Relaxed point defects in AgHg2GaTe4 (I-42m)

Each is one defect in a periodic cell, named by the atoms that it adds and removes. Nearby atoms may have rearranged, and its site needn't be the most stable one. Unless it was free, the lattice is the bulk crystal's, which may come from another functional.

Ga in place of one Hg atom (Ag6Ga7Hg11Te24, charge +1), relaxed in r2SCAN+rVV10:
48
Lattice="3.2103 -9.6308 -6.2845 3.2103 9.6308 -6.2845 9.6308 -3.2103 6.2845" pbc="T T T"
Ag 6.421 0.037 -12.489
Hg 6.421 -3.238 -9.429
Ga 6.417 3.206 -9.421
Te 7.877 1.581 -7.894
Te 4.964 4.82 -7.886
Te 7.923 -4.878 -7.691
Te 4.875 -1.598 -7.72
Te 11.331 -1.539 -7.712
Ag 3.258 3.222 -6.368
Ga 6.386 -6.474 -6.261
Ag 9.634 -3.21 -6.29
Ga 6.356 0.037 -6.291
Ag 3.216 -3.269 -6.235
Te 7.933 -1.531 -4.869
Te 11.237 1.546 -4.85
Te 8.001 -7.951 -4.811
Te 11.337 -4.853 -4.832
Te 4.851 1.577 -4.802
Te 7.976 4.84 -4.796
Te 4.888 7.913 -4.833
Te 4.805 -4.972 -4.692
Te 14.446 -1.465 -4.686
Hg 6.489 -9.678 -3.203
Hg 3.18 0.004 -3.154
Hg 9.582 -0.018 -3.152
Hg 9.66 -6.373 -3.142
Hg 12.835 -3.256 -3.068
Hg 6.42 -3.161 -3.122
Hg 6.39 3.223 -3.093
Hg 9.647 6.41 -3.13
Te 11.205 -8.081 -1.491
Te 8.077 -4.746 -1.482
Te 11.164 -1.652 -1.479
Te 4.752 -1.636 -1.464
Te 1.636 1.649 -1.466
Te 8.097 1.681 -1.465
Te 11.224 4.773 -1.429
Ag 6.362 -6.431 -0.084
Ga 9.663 -9.573 0.02
Ga 3.266 -3.244 -0.01
Ga 9.628 -3.206 -0.005
Ag 6.438 0.009 -0.008
Ga 9.664 3.206 0.003
Te 11.221 1.641 1.432
Te 11.177 -4.764 1.451
Te 8.081 -1.672 1.464
Hg 9.566 -6.402 3.082
Hg 9.65 -0.004 3.102

Hg in place of one Ag atom (Ag11Ga12Hg25Te48, charge +1), relaxed in r2SCAN+rVV10:
96
Lattice="-9.6308 -9.6308 -6.2845 9.6308 -9.6308 -6.2845 6.4205 -6.4205 12.569" pbc="T T T"
Hg 0.052 -16.023 -9.397
Te -1.549 -14.39 -7.755
Te 4.886 -14.375 -7.753
Te 1.545 -17.714 -7.734
Ag 3.217 -16.036 -6.276
Ga -6.397 -12.854 -6.32
Ga -0.001 -12.842 -6.282
Ga 6.412 -12.852 -6.245
Te 4.878 -17.709 -4.816
Te 1.542 -14.387 -4.809
Te 7.974 -14.396 -4.81
Te -7.93 -11.324 -4.772
Te -1.544 -11.294 -4.817
Te 4.86 -11.291 -4.816
Te -4.859 -7.973 -4.814
Te 1.541 -7.974 -4.813
Te 7.928 -7.938 -4.758
Hg 3.199 -19.246 -3.153
Hg 3.211 -6.438 -3.154
Hg -0.011 -16.05 -3.14
Hg 6.411 -16.053 -3.127
Hg 9.586 -12.862 -3.106
Hg -3.208 -12.838 -3.149
Hg 3.193 -12.848 -3.126
Hg 6.378 -9.689 -3.1
Hg -6.394 -9.576 -3.112
Hg -0.003 -9.633 -3.138
Hg -3.199 -6.415 -3.128
Te 4.755 -20.915 -1.465
Te 1.658 -17.595 -1.471
Te 8.089 -17.595 -1.47
Te -1.671 -14.501 -1.472
Te 4.745 -14.506 -1.461
Te -4.749 -11.173 -1.478
Te 1.659 -11.175 -1.466
Te -1.663 -8.085 -1.464
Te 4.75 -8.085 -1.463
Te 1.669 -4.766 -1.468
Te 8.085 -11.176 -1.447
Ag 6.423 -19.253 -0.002
Ga 3.202 -16.056 0.003
Ga 9.628 -16.05 0
Ag -6.424 -12.827 -0.018
Ag -0.002 -12.844 -0.004
Ag 6.408 -12.847 0.009
Ga -3.208 -9.625 0.002
Ga 3.204 -9.638 0.006
Ga 9.625 -9.626 0.022
Ag 0.004 -6.422 0.001
Ag 6.416 -6.418 -0.003
Te -4.755 -14.501 1.447
Te 8.085 -20.917 1.467
Te 4.756 -17.598 1.469
Te 11.18 -17.605 1.467
Te 1.655 -14.506 1.471
Te 8.08 -14.509 1.468
Te -1.657 -11.178 1.468
Te 4.745 -11.185 1.476
Te 11.179 -11.18 1.472
Te 1.663 -8.087 1.47
Te 8.072 -8.083 1.475
Te 4.752 -4.752 1.471
Hg 3.22 -19.274 3.129
Hg 0.021 -16.114 3.106
Hg 6.416 -16.055 3.14
Hg 12.807 -15.994 3.097
Hg 3.202 -12.85 3.145
Hg -3.267 -12.797 3.105
Hg 9.615 -12.837 3.132
Hg -0.001 -9.627 3.143
Hg 6.408 -9.636 3.139
Hg 3.207 -6.423 3.135
Hg 9.631 -19.247 3.158
Te 1.558 -17.712 4.814
Te 7.956 -17.714 4.817
Te 4.877 -14.39 4.81
Te 11.285 -14.394 4.815
Te -1.512 -14.347 4.756
Te 1.534 -11.304 4.813
Te 7.954 -11.302 4.811
Te 4.87 -7.964 4.808
Te 1.547 -4.875 4.811
Ga 12.825 -12.833 6.248
Ag 3.223 -16.051 6.281
Ag 9.62 -16.052 6.282
Ga 6.42 -12.852 6.281
Ga 0.019 -12.83 6.321
Ag 3.209 -9.631 6.271
Ag 9.635 -9.647 6.265
Ga 6.42 -6.423 6.266
Te 4.867 -11.298 7.746
Te 7.965 -7.977 7.734
Te 11.297 -11.308 7.752
Hg 6.47 -9.677 9.39
Te 4.716 -8.12 11.036
Hg 6.415 -6.414 12.554

One Ag vacancy (Ag11Ga12Hg24Te48, charge -1), relaxed in r2SCAN+rVV10:
95
Lattice="-9.6308 -9.6308 -6.2845 9.6308 -9.6308 -6.2845 6.4205 -6.4205 12.569" pbc="T T T"
Te -1.551 -17.702 -11.318
Hg -0.085 -16.139 -9.529
Te 1.542 -17.714 -7.794
Te -1.525 -14.408 -7.796
Te 4.876 -14.374 -7.758
Ga 0.016 -19.266 -6.319
Ag -3.193 -16.059 -6.311
Ag 3.203 -16.066 -6.314
Ga 0.001 -12.86 -6.306
Ga -6.424 -12.835 -6.255
Ga 6.435 -12.83 -6.311
Te -8.061 -11.195 -5.024
Te 1.547 -20.801 -4.822
Te -1.531 -17.724 -4.831
Te 4.865 -17.714 -4.818
Te 1.549 -14.398 -4.828
Te 7.96 -14.384 -4.801
Te -1.546 -11.309 -4.832
Te 4.89 -11.297 -4.808
Te -4.89 -7.965 -4.808
Te 1.549 -7.972 -4.814
Hg 3.214 -12.837 -3.161
Hg 9.724 -12.754 -3.238
Hg -6.51 -9.716 -3.229
Hg 6.524 -9.542 -3.241
Hg 3.209 -19.262 -3.132
Hg -0.004 -16.049 -3.145
Hg 6.413 -16.049 -3.134
Hg -3.216 -12.84 -3.137
Hg -0.011 -9.637 -3.143
Hg -3.227 -6.428 -3.149
Hg 3.208 -6.414 -3.135
Te 4.75 -20.927 -1.473
Te 1.658 -17.591 -1.46
Te 8.099 -17.589 -1.457
Te -1.667 -14.508 -1.458
Te 4.734 -14.507 -1.455
Te -4.791 -11.174 -1.49
Te 1.665 -11.185 -1.468
Te 8.1 -11.172 -1.509
Te -1.678 -8.099 -1.458
Te 4.787 -8.103 -1.509
Te 1.67 -4.745 -1.474
Ga 3.228 -22.479 0.031
Ag 6.42 -19.264 -0.001
Ag -0.01 -19.238 0.027
Ga -3.208 -16.049 0.033
Ga 3.195 -16.049 0.022
Ga 9.652 -16.033 0.008
Ag -0.001 -12.837 0.016
Ag 6.442 -12.828 -0.03
Ga -3.235 -9.653 0
Ga 3.238 -9.635 -0.025
Ag -0.004 -6.411 -0.008
Te 1.679 -8.092 1.448
Te 1.668 -20.927 1.471
Te 8.089 -20.928 1.474
Te 4.764 -17.589 1.474
Te 11.204 -17.566 1.497
Te 1.638 -14.519 1.504
Te 8.09 -14.488 1.465
Te -1.698 -11.202 1.492
Te 4.773 -11.182 1.463
Te 4.766 -4.773 1.466
Hg 9.63 -19.258 3.124
Hg 6.427 -16.032 3.148
Hg 3.204 -12.836 3.138
Hg -0.009 -9.63 3.125
Hg 6.43 -9.622 3.145
Hg 3.201 -19.248 3.151
Hg 12.934 -16.14 3.247
Hg -0.099 -15.96 3.243
Hg -3.139 -12.93 3.236
Hg 9.643 -12.834 3.157
Hg 3.204 -6.421 3.156
Te 1.533 -17.715 4.812
Te 7.969 -17.711 4.818
Te 4.881 -14.365 4.831
Te 11.312 -14.377 4.811
Te 1.54 -11.288 4.818
Te 7.971 -11.283 4.83
Te 4.881 -7.966 4.832
Te 1.536 -4.847 4.798
Te -1.66 -14.486 5.028
Ag 3.199 -16.043 6.282
Ag 9.651 -16.048 6.283
Ga -0.021 -12.852 6.258
Ga 6.426 -12.82 6.309
Ag 3.211 -9.631 6.309
Ag 3.221 -3.227 6.3
Te 4.89 -11.275 7.796
Te 7.96 -7.962 7.8
Te 4.873 -4.881 7.789
Hg 6.327 -9.539 9.533
Te 4.86 -7.978 11.321

Ag in place of one Hg atom (Ag13Ga12Hg23Te48, charge -1), relaxed in r2SCAN+rVV10:
96
Lattice="-9.6308 -9.6308 -6.2845 9.6308 -9.6308 -6.2845 6.4205 -6.4205 12.569" pbc="T T T"
Te -1.617 -17.551 -11.066
Ag 0.005 -16.051 -9.43
Te 1.491 -17.675 -7.778
Te -1.49 -14.431 -7.784
Te 4.863 -14.376 -7.755
Ga 0.044 -19.259 -6.304
Ag 3.2 -16.075 -6.305
Ag -3.186 -16.034 -6.304
Ga -0.039 -12.853 -6.307
Ga -6.415 -12.828 -6.277
Ga 6.411 -12.844 -6.289
Ag 3.206 -9.642 -6.29
Te -1.533 -17.725 -4.827
Te 4.874 -17.716 -4.814
Te 1.546 -14.379 -4.829
Te 7.964 -14.388 -4.817
Te -7.963 -11.283 -4.821
Te -1.551 -11.288 -4.815
Te 4.879 -11.298 -4.81
Te -4.889 -7.97 -4.814
Te 1.549 -7.969 -4.811
Hg 0.012 -16.052 -3.16
Hg 3.205 -12.851 -3.163
Hg 9.63 -12.828 -3.152
Hg 6.467 -9.599 -3.191
Hg 3.223 -19.276 -3.129
Hg 6.417 -16.052 -3.142
Hg -3.214 -12.84 -3.143
Hg -6.471 -9.592 -3.09
Hg -0.008 -9.635 -3.143
Hg -3.235 -6.419 -3.144
Hg 3.224 -6.423 -3.14
Te 1.67 -17.594 -1.472
Te 8.084 -17.592 -1.47
Te -1.658 -14.51 -1.476
Te 4.75 -14.504 -1.471
Te -4.753 -11.175 -1.476
Te 1.675 -11.175 -1.477
Te 8.091 -11.171 -1.47
Te -1.674 -8.084 -1.468
Te 4.772 -8.092 -1.471
Te 1.676 -4.751 -1.467
Te 4.748 -20.935 -1.449
Ag 0.016 -19.267 0.005
Ag 6.441 -19.271 0.017
Ga -3.198 -16.051 0.003
Ga 3.219 -16.057 0.004
Ga 9.634 -16.053 0.001
Ag 0.01 -12.841 -0.007
Ag 6.427 -12.837 -0.013
Ga -3.212 -9.636 0.004
Ga 3.227 -9.629 -0.012
Ag 0.001 -6.416 -0.007
Te 8.043 -20.976 1.492
Te 1.678 -20.932 1.467
Te -1.654 -17.601 1.473
Te 4.748 -17.61 1.475
Te 11.173 -17.601 1.475
Te -4.747 -14.508 1.472
Te 1.672 -14.507 1.469
Te 8.082 -14.505 1.466
Te -1.661 -11.186 1.47
Te 4.767 -11.176 1.467
Te 11.184 -11.19 1.48
Te 1.67 -8.088 1.458
Te 4.76 -4.765 1.466
Hg 9.577 -19.299 3.095
Hg 6.417 -16.062 3.14
Hg 12.836 -16.057 3.138
Hg 3.213 -12.832 3.139
Hg 9.635 -12.847 3.146
Hg 0 -9.626 3.138
Hg 6.443 -9.622 3.129
Hg 3.214 -6.421 3.139
Hg 3.244 -19.313 3.196
Hg -0.001 -16.042 3.156
Hg -3.21 -12.842 3.162
Te 1.543 -17.718 4.807
Te 7.96 -17.723 4.817
Te -1.53 -14.382 4.825
Te 4.877 -14.385 4.813
Te 11.292 -14.393 4.81
Te 1.555 -11.291 4.807
Te 7.967 -11.295 4.82
Te 4.892 -7.964 4.811
Te 1.541 -4.875 4.809
Ag 3.197 -16.042 6.283
Ag 16.027 -16.03 6.292
Ga 12.856 -12.891 6.309
Ga -0.007 -12.8 6.304
Ga 6.422 -12.842 6.286
Ag 3.217 -9.621 6.279
Ag 3.217 -3.216 6.279
Te 4.873 -11.298 7.755
Hg 6.419 -9.629 9.431
Te 4.755 -8.088 11.1

One Hg vacancy (Ag12Ga12Hg23Te48, charge -2), relaxed in r2SCAN+rVV10:
95
Lattice="-9.6308 -9.6308 -6.2845 9.6308 -9.6308 -6.2845 6.4205 -6.4205 12.569" pbc="T T T"
Ag -0.109 -19.141 -12.405
Te -1.485 -17.275 -10.907
Te 1.215 -17.548 -7.962
Te -1.193 -14.561 -7.962
Te 4.797 -14.341 -7.763
Ag 3.064 -16.165 -6.457
Ag -3.06 -15.93 -6.464
Ga 0.057 -19.211 -6.335
Ga -0.043 -12.893 -6.336
Ga 6.398 -12.872 -6.285
Ga -6.438 -12.82 -6.276
Ag 3.24 -9.621 -6.243
Te 4.822 -17.694 -4.887
Te -4.832 -14.415 -4.898
Te -4.876 -7.998 -4.85
Te 1.546 -20.798 -4.828
Te 1.586 -14.371 -4.841
Te 7.971 -14.386 -4.795
Te -1.544 -11.32 -4.833
Te 4.931 -11.276 -4.779
Te -7.918 -11.228 -4.8
Te 1.563 -7.947 -4.784
Hg 6.645 -9.541 -3.312
Hg 6.403 -16.096 -3.163
Hg 0.007 -16.026 -3.199
Hg -3.255 -12.839 -3.166
Hg 9.628 -12.727 -3.171
Hg -0.024 -9.627 -3.158
Hg 3.238 -19.276 -3.147
Hg 3.224 -12.826 -3.141
Hg -3.329 -6.414 -3.119
Hg 3.329 -6.425 -3.116
Hg -6.503 -9.407 -2.979
Te 1.662 -17.584 -1.489
Te -1.675 -14.497 -1.482
Te 4.761 -14.527 -1.464
Te -4.796 -11.15 -1.501
Te 1.668 -11.163 -1.468
Te -1.694 -8.085 -1.474
Te 4.841 -8.129 -1.479
Te 1.687 -4.767 -1.476
Te 4.762 -20.9 -1.427
Te 8.04 -17.64 -1.424
Te 8.061 -11.165 -1.438
Ag 0.002 -19.236 0.008
Ga 3.238 -16.093 0.013
Ga 9.635 -16.063 -0.02
Ga -3.211 -16.039 0.006
Ag 6.408 -12.851 0.019
Ag -0.002 -12.837 0.002
Ga -3.228 -9.648 -0.004
Ga 3.238 -9.611 -0.016
Ag -0.007 -6.416 -0.011
Ag 6.538 -19.385 0.184
Te 1.686 -20.906 1.445
Te 8.075 -8.074 1.436
Te 4.71 -17.684 1.501
Te 11.131 -17.634 1.485
Te 1.684 -14.509 1.46
Te 8.087 -14.527 1.472
Te -1.696 -11.198 1.484
Te 4.744 -11.177 1.49
Te 1.666 -8.089 1.463
Te 7.919 -21.248 1.677
Hg 9.406 -19.338 2.988
Hg 6.427 -16.162 3.111
Hg 0.018 -16.038 3.148
Hg 9.637 -12.837 3.137
Hg -0.029 -9.62 3.14
Hg 6.452 -9.614 3.134
Hg 3.242 -6.394 3.109
Hg 12.828 -16.103 3.15
Hg -3.224 -12.869 3.229
Hg 3.19 -12.842 3.191
Hg 3.289 -19.494 3.341
Te 1.564 -17.762 4.787
Te 4.914 -14.398 4.797
Te 11.312 -14.383 4.818
Te 1.523 -11.28 4.837
Te 7.967 -11.295 4.833
Te 4.875 -7.959 4.82
Te 1.523 -4.879 4.771
Te 7.997 -17.713 4.854
Te -1.528 -14.419 4.856
Ag 3.227 -16.069 6.245
Ga 12.894 -12.905 6.33
Ga -0.045 -12.781 6.346
Ga 6.416 -12.845 6.308
Ag 3.225 -9.629 6.309
Ag 3.203 -3.226 6.261
Te 4.864 -11.31 7.794
Te 7.953 -7.961 7.768
Te 4.863 -4.878 7.769
Hg 6.399 -9.618 9.473
Te 4.768 -8.058 11.175
